Relaxed point defects in InTaO4 (P2/c)

Each is one defect in a periodic cell, named by the atoms that it adds and removes. Nearby atoms may have rearranged, and its site needn't be the most stable one. Unless it was free, the lattice is the bulk crystal's, which may come from another functional.

O in place of one In atom (In15O65Ta16, charge -5), loosely relaxed in r2SCAN:
96
Lattice="9.6847 -5.7991 0.0074 -9.6847 -5.7991 -0.0074 0.2449 -5.7991 -10.3334" pbc="T T T"
O 4.269 -14.918 -10.257
O -5.699 -12.116 -10.006
O -0.841 -12.15 -10.031
O 4.064 -12.092 -10.044
O -0.766 -6.326 -9.981
O -0.927 -15.135 -9.801
O -1.027 -9.381 -9.777
O 3.817 -9.341 -9.785
In -2.254 -13.436 -9.075
Ta 5.035 -10.638 -9.079
Ta 0.229 -10.64 -9.005
Ta -4.958 -10.426 -9.04
In -2.178 -7.647 -9.037
In 2.617 -7.631 -9.036
Ta 0.506 -16.17 -8.929
O -7.183 -10.134 -8.798
O -3.481 -9.388 -8.289
O 1.452 -9.36 -8.291
O 6.287 -9.39 -8.309
O -3.713 -12.178 -8.116
O 6.094 -12.171 -8.079
O 1.201 -12.121 -8.098
O 1.173 -6.402 -8.088
O 0.706 -14.721 -7.653
O -0.878 -11 -7.416
O 4.022 -10.954 -7.381
O -0.857 -5.211 -7.435
O -1.419 -13.59 -7.165
O -5.565 -10.89 -7.166
O -5.859 -8.015 -7.158
O -1.122 -8.009 -7.21
O 3.715 -7.953 -7.224
Ta 0.233 -12.802 -6.62
In -7.158 -9.584 -6.579
In -2.333 -9.764 -6.511
In 2.551 -9.722 -6.49
In 7.418 -9.688 -6.51
Ta -4.712 -6.806 -6.483
Ta 5.011 -6.772 -6.463
Ta 0.089 -6.75 -6.471
O -3.429 -7.996 -5.675
O 1.361 -7.985 -5.729
O 1.187 -11.051 -5.579
O 6.16 -8.032 -5.601
O 1.462 -13.76 -5.512
O 6.064 -10.965 -5.466
O 1.174 -5.185 -5.494
O -3.579 -11.073 -5.397
O -0.833 -12.267 -4.873
O -5.717 -6.379 -4.814
O -0.946 -6.379 -4.828
O 3.914 -6.39 -4.81
O -1.144 -9.428 -4.697
O 3.694 -9.398 -4.698
O -1.13 -3.568 -4.695
O -5.975 -9.407 -4.609
Ta 0.11 -10.674 -3.969
Ta 4.957 -10.551 -3.892
In -2.33 -7.714 -3.879
In 2.466 -7.666 -3.937
In 7.372 -7.611 -3.866
Ta 0.096 -4.755 -3.875
Ta -4.754 -10.624 -3.84
In -7.112 -7.648 -3.808
O 1.34 -9.434 -3.181
O -3.502 -9.407 -3.066
O 6.185 -9.376 -3.057
O 1.343 -3.597 -3.054
O 1.136 -12.172 -2.891
O -3.717 -6.373 -2.912
O 1.083 -6.381 -2.947
O 5.921 -6.41 -2.868
O -1.034 -11.039 -2.351
O -5.827 -5.171 -2.287
O -1.019 -5.155 -2.295
O 3.616 -7.956 -2.211
O 3.856 -5.196 -2.209
O -1.228 -7.978 -2.088
O -1.177 -2.187 -2.073
O -6.035 -7.959 -2.003
In 2.456 -9.611 -1.254
Ta 0.061 -6.795 -1.279
Ta -4.763 -6.701 -1.27
In 2.47 -3.901 -1.252
Ta 0.009 -0.926 -1.251
In -2.301 -9.736 -1.248
Ta 4.815 -6.871 -1.216
In -2.394 -3.912 -1.234
O 1.205 -8.021 -0.62
O 0.96 -10.882 -0.464
O -3.57 -7.989 -0.549
O 6.257 -7.897 -0.538
O 1.277 -2.152 -0.508
O 1.009 -5.152 -0.373
O -3.823 -5.209 -0.283
O 5.927 -5.17 -0.34

O in place of one In atom (In15O65Ta16, charge +2, atomic moments summing to 2.6 μB), loosely relaxed in r2SCAN:
96
Lattice="9.6847 -5.7991 0.0074 -9.6847 -5.7991 -0.0074 0.2449 -5.7991 -10.3334" pbc="T T T"
O 4.165 -11.968 -10.172
O -5.632 -12.194 -9.998
O -0.738 -12.188 -9.956
O -0.826 -6.434 -10.037
O -1.056 -15.229 -9.853
O -1.033 -9.344 -9.868
O -5.81 -9.399 -9.779
O 3.839 -9.313 -9.841
Ta 0.195 -10.523 -9.178
Ta 0.203 -16.436 -9.085
In -2.139 -13.491 -9.069
In 2.608 -7.665 -9.063
In -2.255 -7.639 -9.054
Ta -4.527 -10.692 -8.991
Ta 5.037 -10.483 -8.985
O 1.489 -15.344 -8.304
O 2.661 -13.091 -8.338
O 1.478 -9.453 -8.285
O -3.337 -9.417 -8.26
O 6.334 -9.351 -8.241
O -3.559 -12.22 -8.075
O 6.023 -12.178 -8.082
O 1.19 -6.46 -8.087
O 1.683 -12.271 -7.921
O -0.661 -11.095 -7.482
O -5.685 -10.99 -7.433
O 3.997 -10.91 -7.394
O -0.888 -5.242 -7.45
O -1.018 -13.807 -7.267
O 3.479 -13.561 -7.33
O -1.112 -8.045 -7.263
O 3.751 -7.997 -7.253
In -7.198 -9.805 -6.511
In -2.206 -9.751 -6.477
In 7.481 -9.716 -6.462
Ta 0.122 -6.827 -6.467
In 2.523 -9.7 -6.441
Ta 4.997 -6.84 -6.446
Ta -4.593 -6.628 -6.388
Ta 0.102 -12.615 -6.321
O 1.369 -13.863 -5.682
O -3.51 -8 -5.721
O 1.358 -8.03 -5.674
O 6.239 -8.042 -5.694
O -3.64 -11.017 -5.54
O 1.161 -11.034 -5.464
O 6.02 -10.994 -5.483
O 1.144 -5.265 -5.492
O -0.975 -6.397 -4.861
O 3.93 -6.398 -4.854
O -0.972 -12.232 -4.826
O -5.971 -9.364 -4.8
O -5.809 -6.358 -4.844
O -1.149 -9.42 -4.67
O 3.672 -9.377 -4.654
O -1.142 -3.591 -4.668
Ta -4.754 -10.554 -3.959
In -7.186 -7.704 -3.906
In -2.343 -7.663 -3.876
In 2.489 -7.65 -3.889
In 7.327 -7.728 -3.871
Ta 0.073 -4.817 -3.855
Ta 0.112 -10.569 -3.824
Ta 4.834 -10.589 -3.792
O -3.531 -9.374 -3.124
O 1.339 -9.384 -3.088
O 6.112 -9.38 -3.095
O 1.347 -3.621 -3.119
O 5.986 -6.374 -2.958
O 1.083 -12.22 -2.942
O -3.788 -6.386 -2.922
O 1.102 -6.402 -2.92
O -0.995 -11.017 -2.255
O -1.014 -5.206 -2.278
O 3.878 -5.205 -2.347
O -5.874 -5.167 -2.202
O -6.054 -8.015 -2.109
O -1.25 -7.998 -2.084
O 3.618 -8.022 -2.076
O -1.231 -2.234 -2.092
Ta 4.907 -6.842 -1.413
In -2.392 -9.709 -1.332
Ta 0.071 -6.864 -1.285
Ta -4.836 -6.832 -1.294
In 2.49 -3.96 -1.318
In -2.406 -3.939 -1.341
Ta 0.027 -1.05 -1.31
In 2.397 -9.673 -1.191
O 1.178 -8.097 -0.584
O -3.582 -8.001 -0.505
O 6.069 -8.043 -0.516
O 1.253 -2.264 -0.531
O 1.071 -5.214 -0.362
O 1.053 -11.081 -0.345
O -3.79 -5.198 -0.338
O 5.867 -5.23 -0.29

O in place of one In atom (In15O65Ta16, charge -2, atomic moments summing to 0.9 μB), loosely relaxed in r2SCAN:
96
Lattice="9.6847 -5.7991 0.0074 -9.6847 -5.7991 -0.0074 0.2449 -5.7991 -10.3334" pbc="T T T"
O -5.656 -12.225 -10.022
O -0.824 -12.188 -10.003
O 4.105 -12.094 -10.039
O -0.807 -6.43 -10.027
O -1.027 -15.188 -9.862
O -5.793 -9.456 -9.869
O 3.815 -9.347 -9.872
O -1.044 -9.413 -9.816
Ta 0.217 -16.373 -9.065
In -2.208 -13.478 -9.079
Ta -4.643 -10.597 -9.062
Ta 5.041 -10.571 -9.121
In -2.204 -7.7 -9.067
In 2.606 -7.67 -9.061
Ta 0.225 -10.643 -9.033
O -3.415 -9.381 -8.256
O 1.443 -9.376 -8.29
O 6.33 -9.385 -8.317
O 1.397 -15.279 -8.219
O -3.609 -12.233 -8.083
O 6.114 -12.159 -8.107
O 1.214 -6.42 -8.073
O 1.19 -12.104 -8.046
O 3.585 -13.209 -7.863
O -5.726 -11.047 -7.446
O -0.919 -10.99 -7.418
O 4.097 -10.809 -7.391
O -0.893 -5.238 -7.439
O -1.081 -13.806 -7.272
O -1.1 -8.032 -7.252
O 3.727 -7.993 -7.252
O -5.676 -8.367 -6.979
Ta 0.187 -12.604 -6.528
In -7.228 -9.864 -6.491
In -2.294 -9.722 -6.458
In 2.545 -9.71 -6.481
In 7.421 -9.702 -6.503
Ta 0.115 -6.817 -6.478
Ta 4.985 -6.819 -6.481
Ta -4.616 -6.653 -6.487
O 1.429 -13.823 -5.729
O 1.357 -8.022 -5.681
O 6.218 -8.024 -5.682
O -3.405 -7.921 -5.713
O -3.694 -11.012 -5.517
O 1.184 -11.012 -5.507
O 6.032 -10.993 -5.481
O 1.133 -5.273 -5.464
O -0.918 -12.192 -4.86
O -5.798 -6.375 -4.913
O -0.966 -6.388 -4.862
O 3.895 -6.413 -4.857
O -6.038 -9.449 -4.685
O -1.154 -9.397 -4.658
O 3.683 -9.387 -4.673
O -1.161 -3.584 -4.692
Ta -4.769 -10.62 -3.89
Ta 0.093 -10.611 -3.898
In -7.184 -7.696 -3.93
In -2.347 -7.655 -3.885
In 2.478 -7.673 -3.877
In 7.349 -7.649 -3.89
Ta 0.031 -4.805 -3.861
Ta 4.893 -10.577 -3.847
O -3.54 -9.384 -3.147
O 1.344 -9.43 -3.115
O 6.152 -9.389 -3.104
O 1.294 -3.597 -3.12
O 1.103 -12.22 -2.938
O -3.79 -6.393 -2.949
O 1.078 -6.392 -2.926
O 5.936 -6.382 -2.929
O -0.987 -11.018 -2.277
O -5.859 -5.174 -2.256
O -1.059 -5.2 -2.301
O 3.83 -5.201 -2.269
O -6.074 -7.999 -2.118
O -1.259 -7.979 -2.102
O 3.625 -7.986 -2.102
O -1.221 -2.214 -2.093
In -2.373 -9.704 -1.344
Ta -4.838 -6.803 -1.305
Ta 0.051 -6.834 -1.266
Ta 4.836 -6.79 -1.253
In -2.405 -3.924 -1.284
In 2.423 -3.93 -1.319
Ta 0.021 -1.007 -1.307
In 2.436 -9.639 -1.211
O 1.154 -8.088 -0.615
O -3.597 -8.009 -0.555
O 6.101 -8.007 -0.519
O 1.258 -2.217 -0.539
O 0.999 -5.179 -0.38
O 5.942 -5.166 -0.384
O 1.048 -11.033 -0.342
O -3.784 -5.245 -0.348

O in place of one In atom (In15O65Ta16, charge -4, atomic moments summing to 0.9 μB), loosely relaxed in r2SCAN:
96
Lattice="9.6847 -5.7991 0.0074 -9.6847 -5.7991 -0.0074 0.2449 -5.7991 -10.3334" pbc="T T T"
O 4.089 -12.103 -10.072
O -5.653 -12.155 -10.001
O -0.817 -12.169 -10.012
O -5.533 -9.366 -10.033
O -0.777 -6.333 -9.983
O -1.003 -15.137 -9.869
O -1.001 -9.377 -9.792
O 3.818 -9.359 -9.8
In -2.24 -13.469 -9.095
Ta 5.032 -10.649 -9.079
Ta 0.276 -16.247 -8.971
Ta 0.239 -10.641 -9.006
Ta -4.6 -10.538 -9.021
In -2.153 -7.64 -9.023
In 2.631 -7.639 -9.038
O -7.64 -9.731 -8.771
O 1.464 -9.367 -8.28
O 6.29 -9.407 -8.31
O -3.323 -9.38 -8.237
O -3.648 -12.226 -8.089
O 6.085 -12.189 -8.094
O 1.196 -12.136 -8.073
O 1.214 -6.369 -8.08
O 0.503 -14.782 -7.587
O -5.663 -10.953 -7.388
O -0.873 -10.988 -7.406
O 4.028 -10.959 -7.383
O -0.95 -5.279 -7.441
O -1.429 -13.594 -7.152
O -1.05 -8.022 -7.214
O 3.727 -7.976 -7.229
O -5.833 -8.033 -7.124
Ta 0.197 -12.745 -6.593
In -7.176 -9.576 -6.626
In 2.563 -9.73 -6.475
In 7.395 -9.697 -6.494
Ta -4.701 -6.801 -6.478
Ta 0.147 -6.763 -6.466
Ta 4.985 -6.784 -6.454
In -2.24 -9.728 -6.427
O -3.39 -7.969 -5.68
O 1.393 -7.985 -5.69
O 1.179 -11.033 -5.553
O 6.14 -8.022 -5.609
O 1.445 -13.742 -5.546
O -3.65 -11.018 -5.487
O 1.186 -5.157 -5.527
O 6.059 -10.966 -5.445
O -0.868 -12.212 -4.862
O -5.725 -6.369 -4.809
O -0.911 -6.361 -4.843
O 3.903 -6.388 -4.827
O -6.002 -9.412 -4.669
O 3.698 -9.391 -4.677
O -1.128 -3.556 -4.7
O -1.113 -9.384 -4.635
Ta -4.768 -10.59 -3.887
Ta 0.132 -10.647 -3.928
Ta 4.955 -10.553 -3.865
In 2.496 -7.685 -3.872
In -2.323 -7.637 -3.884
In 7.38 -7.621 -3.88
Ta 0.115 -4.748 -3.899
In -7.116 -7.658 -3.847
O -3.518 -9.37 -3.131
O 1.377 -9.448 -3.13
O 6.194 -9.361 -3.064
O 1.345 -3.579 -3.066
O 1.107 -6.36 -2.959
O 1.135 -12.19 -2.894
O -3.731 -6.361 -2.909
O 5.957 -6.365 -2.913
O -1.003 -11.021 -2.314
O -1.002 -5.153 -2.319
O 3.86 -5.174 -2.25
O -5.811 -5.154 -2.238
O -1.245 -7.952 -2.096
O 3.664 -7.978 -2.129
O -1.191 -2.175 -2.069
O -6.035 -7.978 -2.044
In -2.351 -9.709 -1.333
Ta 0.058 -6.779 -1.292
Ta 4.87 -6.799 -1.253
Ta -4.801 -6.736 -1.276
In -2.355 -3.898 -1.263
In 2.465 -3.913 -1.263
Ta 0.037 -0.945 -1.264
In 2.46 -9.624 -1.172
O 1.208 -8.012 -0.685
O -3.592 -8.008 -0.557
O 6.183 -7.952 -0.503
O 1.283 -2.171 -0.508
O 0.99 -10.955 -0.4
O 1.013 -5.153 -0.371
O 5.945 -5.162 -0.358
O -3.695 -5.264 -0.294

Ta in place of one O atom (In16O63Ta17, charge +1), loosely relaxed in r2SCAN:
96
Lattice="9.6847 -5.7991 0.0074 -9.6847 -5.7991 -0.0074 0.2449 -5.7991 -10.3334" pbc="T T T"
O 4.044 -12.269 -9.978
O -5.702 -12.191 -9.978
O -0.78 -12.207 -9.97
O -5.676 -9.587 -9.96
O -0.781 -6.422 -10.013
O -1.011 -15.089 -9.933
O 3.825 -9.478 -9.863
O -1.016 -9.381 -9.818
In -2.184 -13.513 -9.076
Ta -4.3 -10.672 -9.075
Ta -0.087 -16.436 -9.032
In 2.503 -13.56 -8.997
Ta 0.201 -10.612 -9.035
Ta 5.075 -10.648 -9.028
In 2.663 -7.882 -9.041
In -2.207 -7.672 -9.038
Ta -7.142 -10.623 -8.881
O 6.32 -9.413 -8.277
O -3.31 -9.352 -8.23
O 1.453 -9.438 -8.215
O -3.489 -12.22 -8.08
O 6.121 -12.173 -8.059
O 1.308 -6.399 -8.092
O 1.208 -12.16 -8.019
O -5.605 -11.061 -7.569
O -0.911 -10.98 -7.408
O 4.017 -10.965 -7.396
O -1.025 -13.854 -7.266
O -0.878 -5.178 -7.324
O -1.053 -7.974 -7.243
O 3.783 -8.02 -7.23
O -5.862 -7.938 -7.21
Ta 4.991 -6.789 -6.457
Ta 0.083 -12.543 -6.443
In 2.588 -9.757 -6.406
In -2.246 -9.679 -6.397
In 7.375 -9.68 -6.415
In -7.355 -9.572 -6.43
Ta -4.674 -6.78 -6.438
Ta 0.163 -6.799 -6.397
O -3.432 -7.992 -5.663
O 1.405 -8.019 -5.684
O 6.235 -7.975 -5.676
O 1.318 -13.691 -5.572
O -3.7 -10.977 -5.531
O 1.132 -10.969 -5.475
O 6.036 -10.968 -5.434
O 1.152 -5.274 -5.382
O 3.913 -6.383 -4.872
O -0.987 -12.13 -4.817
O -5.77 -6.351 -4.826
O -0.947 -6.407 -4.826
O -6.054 -9.384 -4.667
O 3.7 -9.361 -4.624
O -1.158 -9.348 -4.613
O -1.16 -3.556 -4.645
Ta -4.792 -10.57 -3.912
Ta 0.068 -10.563 -3.865
Ta 4.938 -10.566 -3.856
In -7.15 -7.634 -3.856
In -2.363 -7.628 -3.861
In 2.49 -7.592 -3.891
In 7.33 -7.64 -3.853
Ta 0.065 -4.77 -3.849
O 1.318 -9.337 -3.16
O -3.555 -9.368 -3.131
O 6.179 -9.367 -3.068
O 1.294 -3.548 -3.079
O 1.146 -12.139 -2.887
O -3.784 -6.402 -2.898
O 5.956 -6.353 -2.903
O 1.1 -6.347 -2.893
O -1.023 -5.218 -2.256
O 3.852 -5.224 -2.268
O -0.941 -10.975 -2.19
O -5.83 -5.208 -2.232
O -6.071 -8.039 -2.064
O -1.256 -7.992 -2.079
O 3.668 -7.984 -2.132
O -1.166 -2.182 -2.081
In -2.449 -9.721 -1.355
In 2.472 -9.643 -1.435
Ta -4.851 -6.831 -1.304
Ta -0.001 -6.807 -1.302
Ta 4.874 -6.804 -1.272
In 2.429 -3.99 -1.327
In -2.346 -3.891 -1.313
Ta 0.08 -1.01 -1.319
O 1.295 -7.997 -0.678
O -3.634 -8.037 -0.51
O 6.127 -8.029 -0.51
O 1.276 -2.224 -0.508
O -3.632 -5.318 -0.36
O 1.029 -5.207 -0.314
O 5.919 -5.235 -0.322
O 1.155 -11.009 -0.224

Ta in place of one O atom (In16O63Ta17, charge +3), loosely relaxed in r2SCAN:
96
Lattice="9.6847 -5.7991 0.0074 -9.6847 -5.7991 -0.0074 0.2449 -5.7991 -10.3334" pbc="T T T"
O -5.678 -12.159 -10.037
O -0.721 -12.221 -9.983
O 4.011 -12.169 -10.044
O -0.837 -6.4 -10.02
O -1.046 -15.181 -9.832
O -5.824 -9.355 -9.799
O -1.021 -9.378 -9.83
O 3.828 -9.367 -9.767
Ta 0.196 -16.39 -9.107
In -2.187 -13.44 -9.083
Ta 0.229 -10.575 -9.06
Ta 5.086 -10.598 -9.064
In 2.646 -13.427 -9.027
Ta -4.609 -10.577 -9.028
In -2.187 -7.696 -9.036
In 2.622 -7.638 -9.047
O 1.411 -15.128 -8.412
O 6.296 -9.374 -8.301
O -3.348 -9.397 -8.249
O 1.426 -9.333 -8.231
O -3.617 -12.238 -8.105
O 6.103 -12.211 -8.113
O 1.277 -12.125 -8.052
O 1.231 -6.343 -8.084
O 4.014 -11.091 -7.469
O -5.669 -11.03 -7.451
O -0.861 -10.982 -7.456
O -0.802 -5.117 -7.373
O -1.084 -13.774 -7.279
O -5.935 -8.083 -7.226
O -1.025 -7.983 -7.196
O 3.717 -8.044 -7.229
In 2.615 -9.852 -6.565
In -7.324 -9.793 -6.615
Ta 0.138 -12.578 -6.483
In -2.212 -9.724 -6.457
In 7.359 -9.672 -6.513
Ta -4.671 -6.885 -6.504
Ta 4.97 -6.824 -6.542
Ta 0.118 -6.698 -6.505
O 1.401 -13.698 -5.665
O -3.423 -8.055 -5.666
O 6.178 -7.981 -5.668
O -3.657 -11.012 -5.514
O 6.057 -11.042 -5.53
O 1.145 -10.918 -5.492
O 1.482 -7.475 -5.469
O -0.975 -12.136 -4.874
O -5.707 -6.452 -4.88
O -0.986 -6.236 -4.858
O 3.715 -9.525 -4.767
O 8.525 -9.225 -4.796
O 3.86 -6.42 -4.816
O -1.106 -9.335 -4.646
O -5.998 -9.499 -4.474
Ta 2.325 -5.262 -4.181
Ta 5.008 -10.669 -3.906
Ta -4.511 -10.596 -3.864
Ta 0.046 -10.638 -3.873
In -2.292 -7.657 -3.877
In -7.148 -7.616 -3.901
In 7.334 -7.645 -3.892
In 2.569 -8.108 -3.798
Ta -0.314 -4.732 -3.802
O 1.375 -3.772 -3.204
O 6.2 -9.411 -3.133
O -3.437 -9.342 -3.063
O 1.314 -9.53 -2.98
O 1.053 -12.266 -2.931
O -3.709 -6.406 -2.924
O 1.205 -6.425 -2.914
O 5.936 -6.368 -2.9
O 3.707 -5.256 -2.397
O -1.052 -11.07 -2.269
O -5.814 -5.232 -2.307
O 3.684 -8.1 -2.051
O -6.072 -8.013 -2.08
O -1.148 -8.002 -2.087
O -1.04 -5.245 -2.111
O -1.186 -2.312 -2.14
In -2.35 -9.715 -1.269
Ta -4.82 -6.806 -1.291
Ta 0.092 -6.834 -1.261
Ta 4.841 -6.831 -1.26
In -2.46 -3.913 -1.257
Ta -0.007 -1.056 -1.312
In 2.498 -9.833 -1.189
In 2.493 -3.886 -1.213
O -3.57 -8.004 -0.535
O 1.324 -8.036 -0.516
O 6.099 -7.99 -0.507
O 1.246 -2.231 -0.518
O 1.02 -11.059 -0.352
O 5.83 -5.18 -0.41
O -3.797 -5.231 -0.325
O 1.079 -5.193 -0.341

Ta in place of one O atom (In16O63Ta17, charge +5), loosely relaxed in r2SCAN:
96
Lattice="9.6847 -5.7991 0.0074 -9.6847 -5.7991 -0.0074 0.2449 -5.7991 -10.3334" pbc="T T T"
O 4.003 -12.168 -10.085
O -5.701 -12.167 -10.027
O -0.747 -12.216 -9.961
O -0.817 -6.427 -10.033
O -1.038 -15.19 -9.839
O -1.038 -9.371 -9.839
O -5.832 -9.349 -9.8
O 3.816 -9.378 -9.741
Ta 0.215 -16.396 -9.132
In -2.219 -13.452 -9.083
Ta 0.211 -10.553 -9.054
Ta 5.11 -10.607 -9.096
In 2.656 -13.415 -9.023
Ta -4.637 -10.573 -9.003
In -2.179 -7.702 -9.034
In 2.613 -7.641 -9.012
O 1.415 -15.14 -8.388
O 6.284 -9.369 -8.304
O -3.354 -9.404 -8.241
O 1.401 -9.32 -8.212
O -3.664 -12.246 -8.104
O 6.137 -12.211 -8.131
O 1.292 -12.104 -8.037
O 1.235 -6.318 -8.028
O 4.047 -11.16 -7.513
O -0.863 -10.987 -7.451
O -5.728 -11.019 -7.402
O -0.819 -5.11 -7.365
O -1.095 -13.773 -7.291
O -5.908 -8.095 -7.239
O 3.657 -8.053 -7.166
O -0.994 -7.947 -7.149
In 2.626 -10.002 -6.642
In -7.277 -9.701 -6.583
Ta 0.122 -12.59 -6.491
In 7.324 -9.667 -6.516
Ta -4.627 -6.908 -6.514
Ta 4.951 -6.842 -6.547
Ta 0.078 -6.607 -6.487
In -2.19 -9.719 -6.446
O 1.389 -13.747 -5.671
O -3.38 -8.063 -5.652
O 6.155 -7.989 -5.671
O 6.082 -11.079 -5.532
O -3.637 -11.013 -5.521
O 1.149 -10.945 -5.48
O 1.582 -7.047 -5.291
O -0.985 -12.13 -4.891
O -5.682 -6.511 -4.893
O 3.728 -9.627 -4.85
O 8.485 -9.166 -4.814
O 3.941 -6.443 -4.752
O -0.907 -6.071 -4.783
O -6.083 -9.653 -4.618
O -1.054 -9.299 -4.643
Ta 2.358 -5.49 -4.117
Ta 0.036 -10.657 -3.873
Ta 5.032 -10.718 -3.904
Ta -4.473 -10.559 -3.891
In 2.615 -8.272 -3.874
In -7.144 -7.643 -3.908
In -2.232 -7.595 -3.879
In 7.296 -7.605 -3.897
Ta -0.354 -4.509 -3.67
O 6.187 -9.406 -3.15
O 1.411 -3.811 -3.204
O -3.423 -9.294 -3.089
O 1.3 -9.536 -2.971
O 1.06 -12.283 -2.928
O -3.704 -6.412 -2.911
O 1.148 -6.321 -2.887
O 5.944 -6.318 -2.911
O 3.689 -5.236 -2.448
O -1.076 -11.124 -2.285
O -5.817 -5.239 -2.317
O -1.069 -2.469 -2.256
O 3.67 -8.087 -2.099
O -6.06 -8.04 -2.105
O -1.135 -7.991 -2.082
O -1.141 -5.24 -2.142
In -2.342 -9.712 -1.29
Ta -4.839 -6.814 -1.279
Ta 4.829 -6.827 -1.288
Ta -0.005 -1.099 -1.329
In 2.504 -9.841 -1.188
Ta 0.065 -6.835 -1.195
In -2.533 -3.907 -1.236
In 2.5 -3.883 -1.195
O -3.577 -8.008 -0.538
O 1.321 -8.025 -0.519
O 6.112 -7.961 -0.538
O 1.254 -2.232 -0.507
O 1.015 -11.07 -0.37
O 5.818 -5.168 -0.448
O -3.833 -5.234 -0.297
O 1.045 -5.177 -0.345

Ta in place of one O atom (In16O63Ta17, charge +7), loosely relaxed in r2SCAN:
96
Lattice="9.6847 -5.7991 0.0074 -9.6847 -5.7991 -0.0074 0.2449 -5.7991 -10.3334" pbc="T T T"
O 1.645 -7.234 -10.33
O 4.227 -12.323 -10.107
O 3.961 -9.711 -10.138
O -0.829 -12.148 -10.022
O 8.729 -12.123 -10.007
O -1.122 -15.023 -9.859
O -5.599 -12.4 -9.905
O -6.088 -9.788 -9.789
O -1.005 -9.355 -9.813
Ta -7.139 -11.436 -9.333
Ta 5.229 -10.736 -9.086
In 2.865 -8.461 -9.087
In -2.251 -13.402 -9.032
In 2.721 -13.092 -8.998
Ta 9.311 -10.668 -9.027
Ta -4.367 -10.602 -9.028
Ta 0.128 -10.631 -8.996
In -2.225 -7.748 -9.02
O 6.252 -9.372 -8.287
O -3.379 -9.331 -8.174
O 6.099 -12.234 -8.057
O -3.651 -12.124 -8.063
O 1.406 -9.494 -8.122
O 1.13 -12.251 -8.038
O 1.182 -5.865 -7.99
O -5.96 -11.06 -7.655
O 3.906 -11.102 -7.584
O -0.943 -11.054 -7.394
O -1.107 -13.871 -7.253
O -5.97 -8.081 -7.291
O 3.757 -8.069 -7.263
O -1.013 -7.945 -7.255
O -1.085 -5.2 -7.341
Ta 0.097 -12.659 -6.405
In 2.608 -9.844 -6.356
In -2.201 -9.689 -6.393
In 7.271 -9.665 -6.393
Ta -4.721 -6.819 -6.432
Ta 4.944 -6.844 -6.421
In -6.987 -9.72 -6.268
Ta 0.145 -6.768 -6.346
O 1.381 -13.863 -5.698
O -3.453 -7.984 -5.683
O 1.42 -7.961 -5.722
O -3.743 -10.962 -5.64
O 6.172 -7.978 -5.634
O 1.151 -11.044 -5.452
O 5.913 -10.999 -5.511
O 1.166 -5.137 -5.471
O -5.841 -6.345 -4.876
O 3.853 -6.283 -4.939
O -0.91 -12.189 -4.762
O -0.863 -6.392 -4.769
O -1.174 -3.578 -4.657
O -1.124 -9.352 -4.623
O 3.693 -9.331 -4.627
O -5.932 -9.314 -4.545
Ta -4.638 -10.565 -3.929
Ta 0.114 -10.549 -3.884
In 7.399 -7.706 -3.86
In -7.182 -7.624 -3.864
In -2.31 -7.624 -3.874
In 2.507 -7.554 -3.916
Ta 0.086 -4.716 -3.851
Ta 4.9 -10.552 -3.847
O 6.202 -9.409 -3.087
O -3.474 -9.322 -3.137
O 1.309 -9.289 -3.133
O -3.787 -6.418 -2.965
O 6.101 -6.35 -2.986
O 1.275 -3.471 -3.038
O 1.181 -12.115 -2.807
O 1.227 -6.245 -2.812
O 4.009 -5.309 -2.351
O 3.745 -7.978 -2.189
O -5.849 -5.189 -2.192
O -0.962 -5.208 -2.249
O -0.917 -10.971 -2.143
O -1.148 -7.979 -2.076
O -6.137 -8.047 -2.014
O -1.077 -2.214 -2.025
In 2.494 -4.256 -1.529
In -2.433 -9.63 -1.359
In 2.493 -9.457 -1.43
Ta -4.83 -6.861 -1.415
Ta 5.04 -6.859 -1.385
Ta 0.01 -0.912 -1.362
Ta 0.049 -6.776 -1.268
In -2.337 -3.961 -1.306
O 6.158 -8.128 -0.509
O -3.597 -7.96 -0.519
O 1.365 -7.892 -0.405
O 6.062 -5.287 -0.356
O -3.795 -5.219 -0.325
O 1.069 -5.135 -0.241
O 0.947 -10.558 -0.047
